Relaxed structures: Cmce Bi2TeO6(110) on Fm-3m NaCl(100)

2 cells of Bi2TeO6(110) on 6 of NaCl(100), with [001] along [001]; the film is strained by +3.3% and −4.0% in the plane and +0.0% along its normal. The learned potential PET-MAD placed the film on the substrate, for up to three pairs of terminations. DFT then relaxed up to 6 Å on each side of the interface, with the rest of the substrate held and the rest of the film rigid, and the same atoms of each slab alone.

The interface (32 Bi, 42 Cl, 42 Na, 96 O and 16 Te atoms), relaxed in r2SCAN+rVV10:
228
Lattice="3.9255 3.9255 0 -11.7764 11.7764 0 0 0 53.76" pbc="T T F"
Cl -1.96 1.96 7.266
Cl -5.885 5.886 7.266
Cl -1.96 5.886 7.266
Cl -9.811 9.811 7.266
Cl -5.885 9.811 7.266
Cl -9.811 13.737 7.266
Na -3.922 3.925 7.372
Na 0.003 3.925 7.372
Na -7.848 7.85 7.372
Na -3.922 7.85 7.372
Na -11.773 11.775 7.372
Na -7.848 11.775 7.372
Na -1.952 1.968 10.08
Cl -3.923 3.925 10.111
Cl 0.003 3.925 10.111
Na -5.877 5.893 10.08
Na -1.952 5.893 10.08
Cl -7.848 7.85 10.111
Cl -3.923 7.85 10.111
Na -9.803 9.819 10.08
Na -5.877 9.819 10.08
Cl -11.774 11.776 10.111
Cl -7.848 11.776 10.111
Na -9.803 13.744 10.08
Na 0 0 12.878
Cl -1.963 1.963 12.878
Cl 1.963 1.963 12.878
Na -3.925 3.925 12.878
Na 0 3.926 12.878
Cl -5.888 5.888 12.878
Cl -1.963 5.888 12.878
Na -7.851 7.851 12.878
Na -3.925 7.851 12.878
Cl -9.814 9.814 12.878
Cl -5.888 9.814 12.878
Na -7.851 11.776 12.878
Cl 0 0 15.654
Na -1.963 1.963 15.654
Na 1.963 1.963 15.654
Cl -3.925 3.925 15.654
Cl 0 3.926 15.654
Na -5.888 5.888 15.654
Na -1.963 5.888 15.654
Cl -7.851 7.851 15.654
Cl -3.925 7.851 15.654
Na -9.814 9.814 15.654
Na -5.888 9.814 15.654
Cl -7.851 11.776 15.654
Na 0 0 18.43
Cl -1.963 1.963 18.43
Cl 1.963 1.963 18.43
Na -3.925 3.925 18.43
Na 0 3.926 18.43
Cl -5.888 5.888 18.43
Cl -1.963 5.888 18.43
Na -7.851 7.851 18.43
Na -3.925 7.851 18.43
Cl -9.814 9.814 18.43
Cl -5.888 9.814 18.43
Na -7.851 11.776 18.43
Na -5.852 5.92 21.139
Cl -3.885 7.878 21.147
Cl -3.976 11.725 21.147
Na -1.922 2.006 21.203
Cl 3.913 3.912 21.218
Cl 0.037 3.97 21.236
Na -9.795 9.808 21.227
Na -5.952 9.76 21.222
Na -9.812 13.709 21.237
Cl -3.909 3.933 21.283
Na -1.953 5.899 21.286
Cl -7.838 11.775 21.269
Cl -5.878 6.109 23.808
Na -3.766 7.949 23.844
Na -4.134 11.609 23.863
Cl 1.887 1.919 24.019
Cl -1.867 2.099 23.996
Na 0.08 4.152 23.998
Cl -9.669 9.741 23.98
Na -7.728 15.445 23.967
Cl -5.989 9.598 24.062
Na -4.032 4.077 24.22
Cl -1.969 5.927 24.184
Na -7.767 11.776 24.276
O -3.649 8.46 26.104
O -7.542 15.112 26.292
O -0.832 8.47 26.368
Bi -0.456 1.843 26.607
Bi -5.964 7.786 26.721
O -7.674 12.297 26.676
O 1.698 2.859 27.046
O -0.671 3.916 27.227
O -6.264 9.831 27.202
O -4.206 11.804 27.176
O 1.421 5.881 27.289
Te -2.327 7.937 27.272
Te -8.435 13.844 27.288
Bi -8.37 10.036 27.856
Bi -2.7 4.051 28.095
O -1.558 6.509 28.129
O -4.133 7.138 28.203
O -2.389 9.384 28.503
O -9.414 12.458 28.561
Bi 0.832 4.419 28.779
Bi -4.901 10.513 28.802
O -0.242 1.608 28.873
O -7.673 14.491 28.905
O -6.283 7.946 29.258
O -7.137 10.564 29.639
O -5.199 12.533 29.629
O -1.242 4.5 29.814
O 0.78 6.478 29.818
Te -5.131 6.579 29.798
Te -10.871 12.269 29.841
O -4.093 5.112 30.202
Bi -1.278 6.659 30.695
O -9.911 10.982 30.742
Bi -7.178 12.689 30.752
O 1.759 1.894 30.897
O -4.018 7.675 30.963
O 3.299 4.238 31.071
O -2.554 10.113 31.137
Bi -7.483 9.083 31.308
Bi -1.6 3.055 31.458
O 0.718 4.176 31.804
O -5.17 10.064 31.804
O 0.234 7.063 32.347
O -5.654 12.951 32.347
Te 2.185 3.166 32.352
O -1.764 5.166 32.353
Te -3.703 9.054 32.352
O -7.652 11.055 32.353
O -2.234 8.043 32.895
O -8.123 13.931 32.895
Bi -3.891 5.213 33.27
Bi -9.779 11.101 33.27
O 2.522 4.696 33.576
O -3.366 10.584 33.576
O 1.16 2.099 33.662
O -4.729 7.988 33.662
Bi -0.242 5.516 33.988
Bi -6.13 11.404 33.988
O -1.286 3.312 34.404
O -7.174 9.2 34.404
Te -0.341 1.768 34.902
O -2.34 5.72 34.894
O -0.313 7.636 34.906
Te -6.229 7.656 34.902
O -8.229 11.608 34.894
O -6.201 13.524 34.906
O -5.282 6.112 35.399
O -11.171 12 35.399
Bi -2.417 7.837 35.818
Bi -8.305 13.725 35.818
O 2.088 5.354 36.14
O -3.8 11.242 36.14
O 0.731 2.757 36.23
O -5.157 8.645 36.23
Bi -2.691 4.214 36.533
Bi -8.579 10.102 36.533
O -0.408 5.302 36.905
O -6.296 11.19 36.905
O -0.892 8.189 37.448
O -6.78 14.077 37.448
Te 1.059 4.292 37.453
O -2.89 6.292 37.455
Te -4.829 10.18 37.453
O -8.778 12.181 37.455
O 2.528 3.281 37.996
O -3.36 9.169 37.996
Bi -5.017 6.339 38.372
Bi -10.905 12.227 38.372
O 1.396 5.822 38.677
O -4.492 11.71 38.677
O 0.034 3.225 38.763
O -5.855 9.114 38.763
Bi -1.368 6.642 39.089
Bi -7.256 12.53 39.089
O -2.412 4.438 39.505
O -8.3 10.326 39.505
Te -1.466 2.894 40.003
O -3.466 6.846 39.995
Te -7.355 8.782 40.003
O -1.439 8.762 40.007
O -9.354 12.734 39.995
O -7.327 14.65 40.007
O -0.52 1.349 40.5
O -6.409 7.238 40.5
Bi 2.381 3.032 40.906
Bi -3.507 8.92 40.906
O -0.282 3.947 41.273
O -6.17 9.835 41.273
O 1.086 6.513 41.427
O -4.802 12.402 41.427
Bi -3.841 5.329 41.694
Bi -9.729 11.217 41.694
O -1.572 6.355 41.903
O -7.46 12.243 41.903
Te -0.111 5.422 42.542
Te -5.999 11.31 42.542
O -4.035 7.39 42.559
O -2.062 9.235 42.604
O -9.923 13.279 42.559
O -7.95 15.123 42.604
O 1.322 4.474 43.343
O -4.566 10.363 43.343
Bi -0.219 1.5 43.625
Bi -6.107 7.388 43.625
O -1.152 4.233 43.764
O -7.041 10.121 43.764
O 0.006 6.747 44.015
O -5.882 12.635 44.015
O -3.67 5.375 44.192
O -9.558 11.263 44.192
Bi -2.621 7.75 44.27
Bi -8.509 13.638 44.27
Te -2.616 4.05 44.996
Te -8.504 9.938 44.996
O 1.261 2.154 45.11
O -4.627 8.043 45.11
O 3.194 3.94 45.198
O -2.694 9.828 45.198
O -1.78 2.432 45.526
O -7.668 8.32 45.526
Bi 1.154 4.253 45.597
Bi -4.734 10.141 45.597
O -2.186 4.994 46.485
O -8.074 10.882 46.485

The strained slab of Cmce Bi2TeO6(110) alone (32 Bi, 96 O and 16 Te atoms), relaxed in r2SCAN+rVV10:
144
Lattice="3.9255 3.9255 0 -11.7764 11.7764 0 0 0 33.6" pbc="T T F"
O -3.609 8.439 6.59
O -4.731 4.747 6.951
Bi -0.394 1.78 7.146
O -7.486 15.194 7.093
Bi -5.867 7.736 7.218
O 1.75 2.654 7.435
O -7.357 12.368 7.572
O -6.144 9.754 7.75
O -0.628 3.86 7.839
O 1.471 5.821 7.843
Te -2.287 8.056 7.795
O -4.056 11.76 7.863
Te -8.367 13.824 7.979
Bi -8.271 9.98 8.46
O -1.635 6.569 8.644
Bi -2.66 4.006 8.651
O -4.266 7.264 8.762
O -2.443 9.464 9.069
O -9.393 12.43 9.19
Bi 0.856 4.385 9.347
O -0.187 1.636 9.407
Bi -4.862 10.489 9.435
O -7.857 14.565 9.648
O -6.32 8.004 10.03
O -7.114 10.54 10.239
O -5.181 12.542 10.229
O -1.218 4.512 10.384
O 0.795 6.45 10.376
Te -5.15 6.62 10.395
Te -10.875 12.28 10.446
O -4.092 5.136 10.679
Bi -1.263 6.657 11.28
Bi -7.16 12.676 11.348
O -9.929 10.989 11.358
O 1.763 1.914 11.492
O -3.983 7.646 11.572
O 3.305 4.325 11.702
O -2.52 10.058 11.75
Bi -7.468 9.062 11.92
Bi -1.584 3.063 12.049
O 0.723 4.18 12.4
O -5.165 10.068 12.4
Te 2.19 3.17 12.948
O -1.759 5.171 12.95
O 0.239 7.068 12.943
Te -3.699 9.059 12.948
O -7.647 11.059 12.95
O -5.649 12.956 12.943
O -2.23 8.048 13.491
O -8.118 13.936 13.491
Bi -3.886 5.218 13.867
Bi -9.774 11.106 13.867
O 2.527 4.7 14.172
O -3.362 10.588 14.172
O 1.164 2.104 14.258
O -4.724 7.992 14.258
Bi -0.237 5.521 14.584
Bi -6.126 11.409 14.584
O -1.281 3.317 15
O -7.169 9.205 15
Te -0.336 1.773 15.498
O -2.336 5.724 15.491
O -0.308 7.641 15.502
Te -6.224 7.661 15.498
O -8.224 11.612 15.491
O -6.196 13.529 15.502
O -5.278 6.116 15.995
O -11.166 12.004 15.995
Bi -2.412 7.842 16.415
Bi -8.3 13.73 16.415
O 2.093 5.359 16.736
O -3.795 11.247 16.736
O 0.736 2.762 16.826
O -5.152 8.65 16.826
Bi -2.686 4.219 17.129
Bi -8.574 10.107 17.129
O -0.403 5.306 17.501
O -6.292 11.194 17.501
Te 1.064 4.296 18.049
O -0.887 8.194 18.044
Te -4.825 10.185 18.049
O -6.775 14.082 18.044
O -2.885 6.297 18.051
O -8.773 12.185 18.051
O 2.533 3.286 18.592
O -3.356 9.174 18.592
Bi -5.012 6.344 18.968
Bi -10.9 12.232 18.968
O 1.401 5.826 19.273
O -4.487 11.714 19.273
O 0.038 3.23 19.359
O -5.85 9.118 19.359
Bi -1.363 6.647 19.685
Bi -7.252 12.535 19.685
O -2.407 4.443 20.101
O -8.295 10.331 20.101
Te -1.462 2.899 20.599
O -3.462 6.85 20.591
Te -7.35 8.787 20.599
O -1.434 8.767 20.603
O -9.35 12.738 20.591
O -7.322 14.655 20.603
O -0.516 1.354 21.096
O -6.404 7.242 21.096
Bi 2.385 3.037 21.503
Bi -3.503 8.925 21.503
O -0.277 3.951 21.87
O -6.166 9.84 21.87
O 1.091 6.518 22.023
O -4.798 12.406 22.023
Bi -3.836 5.333 22.291
Bi -9.725 11.222 22.291
O -1.567 6.359 22.499
O -7.455 12.247 22.499
Te -0.106 5.426 23.138
Te -5.994 11.314 23.138
O -4.03 7.395 23.155
O -2.057 9.24 23.201
O -9.919 13.283 23.155
O -7.945 15.128 23.201
O 1.327 4.479 23.94
O -4.562 10.367 23.94
Bi -0.214 1.505 24.222
Bi -6.102 7.393 24.222
O -1.148 4.238 24.361
O -7.036 10.126 24.361
O 0.01 6.751 24.612
O -5.878 12.639 24.612
O -3.666 5.379 24.788
O -9.554 11.267 24.788
Bi -2.616 7.754 24.867
Bi -8.505 13.642 24.867
Te -2.611 4.055 25.592
Te -8.499 9.943 25.592
O 1.266 2.159 25.706
O -4.622 8.047 25.706
O 3.199 3.944 25.795
O -2.689 9.832 25.795
O -1.775 2.436 26.122
O -7.663 8.325 26.122
Bi 1.159 4.257 26.194
Bi -4.729 10.145 26.194
O -2.181 4.999 27.081
O -8.069 10.887 27.081

The interface (32 Bi, 42 Cl, 42 Na, 96 O and 16 Te atoms), relaxed in r2SCAN+rVV10:
228
Lattice="3.9255 3.9255 0 -11.7764 11.7764 0 0 0 53.76" pbc="T T F"
Cl -1.96 1.96 7.085
Cl -5.885 5.886 7.085
Cl -1.96 5.886 7.085
Cl -9.811 9.811 7.085
Cl -5.885 9.811 7.085
Cl -9.811 13.737 7.085
Na -3.922 3.925 7.191
Na 0.003 3.925 7.191
Na -7.848 7.85 7.191
Na -3.922 7.85 7.191
Na -11.773 11.775 7.191
Na -7.848 11.775 7.191
Na -1.952 1.968 9.899
Cl -3.923 3.925 9.93
Cl 0.003 3.925 9.93
Na -5.877 5.893 9.899
Na -1.952 5.893 9.899
Cl -7.848 7.85 9.93
Cl -3.923 7.85 9.93
Na -9.803 9.819 9.899
Na -5.877 9.819 9.899
Cl -11.774 11.776 9.93
Cl -7.848 11.776 9.93
Na -9.803 13.744 9.899
Na 0 0 12.697
Cl -1.963 1.963 12.697
Cl 1.963 1.963 12.697
Na -3.925 3.925 12.697
Na 0 3.926 12.697
Cl -5.888 5.888 12.697
Cl -1.963 5.888 12.697
Na -7.851 7.851 12.697
Na -3.925 7.851 12.697
Cl -9.814 9.814 12.697
Cl -5.888 9.814 12.697
Na -7.851 11.776 12.697
Cl 0 0 15.473
Na -1.963 1.963 15.473
Na 1.963 1.963 15.473
Cl -3.925 3.925 15.473
Cl 0 3.926 15.473
Na -5.888 5.888 15.473
Na -1.963 5.888 15.473
Cl -7.851 7.851 15.473
Cl -3.925 7.851 15.473
Na -9.814 9.814 15.473
Na -5.888 9.814 15.473
Cl -7.851 11.776 15.473
Na 0 0 18.249
Cl -1.963 1.963 18.249
Cl 1.963 1.963 18.249
Na -3.925 3.925 18.249
Na 0 3.926 18.249
Cl -5.888 5.888 18.249
Cl -1.963 5.888 18.249
Na -7.851 7.851 18.249
Na -3.925 7.851 18.249
Cl -9.814 9.814 18.249
Cl -5.888 9.814 18.249
Na -7.851 11.776 18.249
Na -5.904 9.783 20.943
Na -1.993 5.844 21.032
Cl -0.035 7.817 21.047
Na -9.767 9.884 21.041
Cl -3.942 11.748 20.957
Cl -7.8 11.826 20.958
Na -1.922 1.958 21.075
Cl 0.017 3.941 21.052
Cl -3.926 7.827 21.096
Na -1.969 9.798 21.092
Na -9.809 13.731 21.065
Cl -7.843 15.693 21.099
Cl -6.058 9.817 23.602
Na -3.975 11.634 23.635
Na -7.691 11.974 23.637
Na 0.254 3.816 23.821
Na -0.187 7.765 23.786
Cl -9.73 13.607 23.833
Cl -1.935 2.06 23.869
Cl -2.075 5.798 23.855
Cl -9.601 9.905 23.914
Na -4.054 7.919 24.004
Cl -1.991 9.792 23.988
Na -7.866 15.65 24.223
O -4.421 11.497 25.902
O 0.495 3.665 26.154
O -4.541 8.613 26.168
Bi -1.852 4.375 26.494
Bi -7.776 9.913 26.515
O 3.342 3.788 26.563
O 1.042 6.124 27.01
Te -4.041 10.12 27.043
Te 1.783 4.442 27.236
O -3.924 4.584 27.19
O -1.961 6.413 27.211
O -9.735 10.191 27.161
O -7.821 12.055 27.159
O -2.556 9.589 27.95
Bi -9.946 12.284 27.855
Bi -4.081 6.6 28.02
O -7.395 8.371 28.159
O -5.402 10.208 28.329
O -0.961 1.427 28.661
O 1.234 3.297 28.685
O -1.387 4.261 28.743
Bi -0.503 6.997 28.7
Bi -6.521 12.719 28.806
O -7.64 10.632 29.452
O -10.517 11.041 29.603
O -8.585 13.056 29.62
O -4.509 5.165 29.74
O -2.607 7.13 29.736
Te -6.58 9.142 29.733
Te -0.494 2.983 29.775
O -5.439 7.726 30.032
Bi -2.663 9.245 30.634
O 0.505 1.756 30.703
Bi 3.174 3.399 30.672
O -2.079 2.828 30.915
O 0.321 4.401 30.888
O -7.965 8.529 30.919
O -5.482 10.082 31.061
Bi -8.922 11.56 31.308
Bi -2.975 5.65 31.379
O -0.7 6.711 31.742
O -6.588 12.599 31.742
O -5.109 5.673 32.285
Te 0.767 5.701 32.29
O -3.182 7.702 32.292
O -10.997 11.561 32.285
Te -5.121 11.589 32.29
O -9.07 13.59 32.292
O 2.236 4.69 32.833
O -3.653 10.579 32.833
Bi 0.579 1.86 33.209
Bi -5.309 7.749 33.209
O -2.822 3.305 33.514
O -8.71 9.194 33.514
O -0.259 4.635 33.6
O -6.147 10.523 33.6
Bi -1.66 8.051 33.926
Bi -7.548 13.94 33.926
O -2.704 5.848 34.342
O -8.592 11.736 34.342
O 0.232 0.358 34.844
O 2.13 2.367 34.832
Te -1.759 4.303 34.84
O -5.656 6.246 34.844
O -3.759 8.255 34.832
Te -7.647 10.192 34.84
O -0.813 2.759 35.337
O -6.701 8.647 35.337
Bi 2.053 4.484 35.757
Bi -3.835 10.372 35.757
O -3.255 3.964 36.078
O -9.143 9.852 36.078
O -0.687 5.293 36.168
O -6.575 11.181 36.168
Bi -4.109 6.75 36.471
Bi -9.997 12.638 36.471
O -1.826 7.837 36.843
O -7.715 13.725 36.843
O -0.347 0.911 37.386
O 1.58 2.94 37.393
O -6.235 6.799 37.386
Te -0.359 6.827 37.391
O -4.308 8.828 37.393
Te -6.247 12.715 37.391
O 1.109 5.816 37.934
O -4.779 11.705 37.934
Bi -0.547 2.986 38.31
Bi -6.435 8.875 38.31
O -3.948 4.431 38.615
O -9.836 10.32 38.615
O -1.385 5.761 38.701
O -7.273 11.649 38.701
Bi 3.102 3.289 39.027
Bi -2.786 9.177 39.027
O -3.83 6.974 39.443
O -9.718 12.862 39.443
O -0.894 1.484 39.945
O 1.004 3.493 39.933
Te -2.885 5.429 39.941
O -6.782 7.372 39.945
O -4.885 9.381 39.933
Te -8.773 11.318 39.941
O -1.938 3.885 40.438
O -7.827 9.773 40.438
Bi 0.976 5.579 40.828
Bi -4.912 11.467 40.828
O -4.324 5.056 41.276
O -10.212 10.945 41.276
O -1.799 6.392 41.364
O -7.687 12.28 41.364
Bi 0.642 1.991 41.645
Bi -5.246 7.88 41.645
O 2.883 2.967 41.864
O -3.005 8.855 41.864
O -1.501 2.004 42.525
O 0.471 4.077 42.474
O -7.389 7.892 42.525
Te -1.524 7.957 42.503
O -5.417 9.965 42.474
Te -7.412 13.845 42.503
O -0.068 7.052 43.282
O -5.956 12.941 43.282
Bi -1.629 4.092 43.557
Bi -7.517 9.98 43.557
O -5.291 5.535 43.784
O -11.179 11.423 43.784
O 0.961 2.139 44.09
O -2.419 7.028 44.059
O -4.927 8.027 44.09
O -8.307 12.916 44.059
Bi 1.875 4.433 44.176
Bi -4.013 10.321 44.176
O -0.12 4.73 45.03
Te -4.11 6.572 44.951
O -6.008 10.618 45.03
Te -9.998 12.461 44.951
O -2.098 2.59 45.112
O -7.986 8.478 45.112
O -3.148 4.969 45.321
O -9.036 10.858 45.321
Bi -0.191 6.801 45.578
Bi -6.08 12.689 45.578
O -4.484 7 46.666
O -10.372 12.888 46.666

The strained slab of Cmce Bi2TeO6(110) alone (32 Bi, 96 O and 16 Te atoms), relaxed in r2SCAN+rVV10:
144
Lattice="3.9255 3.9255 0 -11.7764 11.7764 0 0 0 34.56" pbc="T T F"
O -4.556 11.472 6.943
O -4.883 8.623 7.189
O 0.427 3.616 7.28
Bi -1.806 4.306 7.445
Bi -7.793 9.841 7.435
O 3.312 3.557 7.752
O 1.201 6.087 7.865
Te -4.159 10.054 8.019
O -9.745 10.135 8.078
O -3.869 4.533 8.212
O -1.916 6.352 8.17
O -7.783 11.9 8.217
Te 1.791 4.369 8.296
O -2.551 9.565 8.713
Bi -9.926 12.216 8.835
Bi -4.058 6.543 8.994
O -7.333 8.505 9.113
O -5.212 10.222 9.568
O -1.016 1.381 9.729
O -1.401 4.206 9.694
Bi -0.484 6.957 9.68
O 1.208 3.244 9.761
Bi -6.509 12.682 9.82
O -7.574 10.672 10.568
O -10.486 11.035 10.593
O -8.565 13.046 10.618
O -4.517 5.127 10.717
O -2.583 7.097 10.707
Te -0.508 2.963 10.789
Te -6.556 9.143 10.754
O -5.485 7.657 11.003
Bi -2.648 9.243 11.632
O 0.463 1.735 11.747
Bi 3.191 3.385 11.665
O -8.009 8.45 11.847
O -2.103 2.842 11.923
O 0.283 4.406 11.888
O -5.497 9.973 12.169
Bi -8.913 11.557 12.325
Bi -2.961 5.647 12.378
O -0.704 6.699 12.748
O -6.592 12.587 12.748
O -5.113 5.661 13.291
Te 0.763 5.689 13.296
O -3.185 7.69 13.298
O -11.001 11.549 13.291
Te -5.125 11.577 13.296
O -9.073 13.578 13.298
O 2.232 4.678 13.839
O -3.656 10.566 13.839
Bi 0.576 1.848 14.215
Bi -5.312 7.736 14.215
O -2.825 3.293 14.52
O -8.713 9.181 14.52
O -0.262 4.623 14.606
O -6.15 10.511 14.606
Bi -1.664 8.039 14.932
Bi -7.552 13.927 14.932
O -2.707 5.835 15.348
O -8.596 11.723 15.348
O 2.126 2.355 15.839
Te -1.762 4.291 15.846
O -3.762 8.243 15.839
Te -7.65 10.18 15.846
O 0.228 0.346 15.85
O -5.66 6.234 15.85
O -0.816 2.747 16.343
O -6.704 8.635 16.343
Bi 2.05 4.472 16.763
Bi -3.838 10.36 16.763
O -3.259 3.952 17.084
O -9.147 9.84 17.084
O -0.69 5.28 17.174
O -6.579 11.169 17.174
Bi -4.112 6.737 17.477
Bi -10.001 12.626 17.477
O -1.83 7.825 17.849
O -7.718 13.713 17.849
O -0.35 0.898 18.392
O 1.577 2.927 18.399
O -6.239 6.787 18.392
Te -0.363 6.815 18.397
O -4.311 8.816 18.399
Te -6.251 12.703 18.397
O 1.106 5.804 18.94
O -4.782 11.692 18.94
Bi -0.55 2.974 19.316
Bi -6.438 8.862 19.316
O -3.951 4.419 19.621
O -9.839 10.307 19.621
O -1.388 5.748 19.707
O -7.276 11.637 19.707
Bi 3.099 3.277 20.033
Bi -2.79 9.165 20.033
O -3.833 6.961 20.449
O -9.722 12.85 20.449
O 1 3.481 20.94
Te -2.888 5.417 20.947
O -4.888 9.369 20.94
Te -8.776 11.306 20.947
O -0.898 1.472 20.951
O -6.786 7.36 20.951
O -1.942 3.873 21.444
O -7.83 9.761 21.444
Bi 0.973 5.567 21.835
Bi -4.915 11.455 21.835
O -4.327 5.044 22.282
O -10.216 10.932 22.282
O -1.803 6.38 22.37
O -7.691 12.268 22.37
Bi 0.638 1.979 22.652
Bi -5.25 7.867 22.652
O 2.88 2.955 22.87
O -3.008 8.843 22.87
O -1.504 1.992 23.531
O 0.467 4.065 23.48
O -7.392 7.88 23.531
Te -1.527 7.944 23.509
O -5.421 9.953 23.48
Te -7.416 13.832 23.509
O -0.071 7.04 24.288
O -5.959 12.928 24.288
Bi -1.632 4.08 24.563
Bi -7.521 9.968 24.563
O -5.294 5.522 24.791
O -11.183 11.411 24.791
O 0.957 2.126 25.097
O -2.422 7.016 25.066
O -4.931 8.015 25.097
O -8.31 12.904 25.066
Bi 1.872 4.421 25.183
Bi -4.016 10.309 25.183
O -0.123 4.718 26.037
Te -4.114 6.56 25.957
O -6.011 10.606 26.037
Te -10.002 12.448 25.957
O -2.102 2.578 26.118
O -7.99 8.466 26.118
O -3.152 4.957 26.327
O -9.04 10.845 26.327
Bi -0.195 6.789 26.584
Bi -6.083 12.677 26.584
O -4.487 6.987 27.673
O -10.376 12.876 27.673
